Relaxed point defects in Pb2BrCl3 (C2/m)

Each is one defect in a periodic cell, named by the atoms that it adds and removes. Nearby atoms may have rearranged, and its site needn't be the most stable one. Unless it was free, the lattice is the bulk crystal's, which may come from another functional.

Tl in place of one Pb atom (Br8Cl24Pb15Tl, charge +1), loosely relaxed in HSE06:
48
Lattice="-8.6334 -6.589 -0.3441 2.3805 -6.589 10.3375 -6.2529 4.3927 9.9934" pbc="T T T"
Pb -2.897 -2.199 1.086
Cl -0.311 -2.158 2.387
Br -3.562 -4.552 2.998
Br -3.546 -0.177 3.15
Cl -6.421 -6.633 3.925
Cl -6.38 -2.221 3.883
Pb -9.193 -6.576 4.019
Pb -5.774 -4.413 5.707
Pb -5.751 -0.023 5.692
Pb -5.821 -8.771 5.767
Cl -8.516 -4.409 5.857
Cl 0.028 -2.267 6.147
Br -2.723 -4.423 6.715
Br -2.755 0.15 6.892
Cl -5.854 -2.195 7.614
Cl -5.913 -6.585 7.697
Cl -5.965 2.197 7.652
Pb -12.029 -4.37 8.595
Pb -3.198 -6.594 8.765
Pb -3.187 -2.218 8.769
Cl -9.01 -8.86 9.334
Cl -9.12 -4.029 9.423
Cl -8.891 -0.363 9.457
Cl -0.391 -6.528 9.656
Cl -11.907 -2.044 10.473
Cl -3.3 -8.848 10.594
Cl -3.467 -4.41 10.615
Cl -3.332 -0.083 10.711
Pb -9.162 -6.596 11.075
Tl -9.336 -2.191 11.224
Pb -0.708 -4.402 11.569
Cl -6.879 -2.22 12.099
Cl -6.669 -11.005 12.421
Cl -6.562 -6.636 12.387
Br -9.831 -4.216 12.979
Br -9.775 -8.62 13.14
Cl -3.957 -4.386 14.184
Cl -3.989 0.033 14.234
Pb -6.769 -8.818 14.333
Pb -6.731 -4.433 14.26
Pb -6.749 0.019 14.274
Cl -6.144 -2.201 16.044
Pb -3.362 -2.198 16.031
Cl -6.163 -6.54 16.125
Br -8.994 -4.386 16.664
Br -8.998 -8.948 16.815
Cl -12.026 -6.632 17.701
Pb -9.351 -6.607 18.7

Tl in place of one Pb atom (Br8Cl24Pb15Tl, atomic moments summing to 0.8 μB), relaxed in HSE06:
48
Lattice="-8.6334 -6.589 -0.3441 2.3805 -6.589 10.3375 -6.2529 4.3927 9.9934" pbc="T T T"
Pb -2.897 -2.22 1.089
Br -3.547 -4.357 3.108
Br -3.527 -0.164 3.196
Cl -6.362 -6.61 3.866
Cl -6.392 -2.203 3.864
Pb -9.149 -6.595 3.995
Pb -5.767 -8.789 5.705
Pb -5.735 -4.399 5.663
Pb -5.764 -0.008 5.701
Cl -8.559 -8.794 5.806
Cl -8.487 -4.412 5.793
Br -2.703 -4.461 6.774
Br -2.747 0.131 6.869
Cl -5.915 -6.582 7.639
Cl -5.845 -2.215 7.62
Cl -6.009 2.198 7.618
Pb -12.019 -4.373 8.621
Pb -3.251 -6.595 8.825
Pb -3.165 -2.211 8.773
Cl -9.016 -8.917 9.333
Cl -9.211 -4.25 9.283
Cl -8.939 -0.151 9.336
Cl -0.453 -6.482 9.662
Cl -12.112 -2.035 10.333
Cl -3.31 -8.881 10.634
Cl -3.517 -4.359 10.64
Cl -3.339 -0.118 10.736
Pb -9.162 -6.581 11.064
Tl -9.324 -2.194 11.22
Pb -0.753 -4.401 11.608
Cl -6.664 -2.193 12.325
Cl -6.693 -10.994 12.375
Cl -6.537 -6.617 12.37
Cl -6.534 2.2 12.368
Br -9.795 -4.432 13.089
Br -9.786 -8.626 13.169
Cl -3.949 -4.407 14.189
Cl -4.007 0.017 14.223
Pb -6.776 -8.8 14.318
Pb -6.749 -4.391 14.261
Pb -6.769 -0.012 14.285
Pb -3.357 -2.201 16.023
Cl -6.184 -6.584 16.123
Cl -6.129 -2.204 16.094
Br -8.972 -4.304 16.721
Br -8.985 -8.971 16.824
Cl -12.039 -6.605 17.633
Pb -9.324 -6.627 18.722

Tl in place of one Pb atom (Br8Cl24Pb15Tl, charge -1), relaxed in HSE06:
48
Lattice="-8.6334 -6.589 -0.3441 2.3805 -6.589 10.3375 -6.2529 4.3927 9.9934" pbc="T T T"
Pb -2.947 -2.224 1.12
Br -3.491 0.03 3.156
Br -3.5 -4.039 3.391
Cl -6.265 -6.577 3.819
Pb -9.082 -6.61 3.906
Cl -6.414 -2.185 3.883
Pb -5.706 -8.802 5.677
Cl -8.52 -4.422 5.734
Pb -5.726 -4.372 5.684
Pb -5.742 0.005 5.676
Cl -8.492 -8.73 5.753
Br -2.719 -0.053 6.785
Br -2.713 -4.463 6.945
Cl -5.961 -6.584 7.615
Cl -5.926 -2.199 7.624
Cl -5.93 2.17 7.6
Pb -11.874 -4.389 8.485
Pb -3.253 -2.185 8.854
Pb -3.35 -6.594 8.953
Cl -9.093 -8.811 9.215
Cl -9.148 -4.43 9.263
Cl -9.147 0.039 9.277
Cl -0.537 -6.566 9.584
Cl -12.558 -2.222 10.118
Cl -3.388 0.006 10.736
Cl -3.395 -8.855 10.79
Cl -3.428 -4.323 10.785
Pb -9.191 -6.566 11.095
Tl -9.603 -2.197 11.394
Pb -0.606 -4.384 11.481
Cl -6.561 -10.944 12.338
Cl -6.52 -6.587 12.353
Cl -6.512 2.142 12.357
Cl -6.628 -2.191 12.487
Br -9.803 -8.794 13.131
Br -9.733 -4.752 13.363
Cl -3.966 -4.393 14.222
Cl -4.004 -0.021 14.229
Pb -6.791 -8.766 14.301
Pb -6.77 -4.368 14.316
Pb -6.784 -0.029 14.325
Pb -3.357 -2.199 16.015
Cl -6.148 -6.607 16.132
Cl -6.111 -2.215 16.162
Br -8.96 -8.791 16.803
Br -8.975 -4.285 16.904
Cl -12.171 -6.568 17.587
Pb -9.493 -6.616 18.851
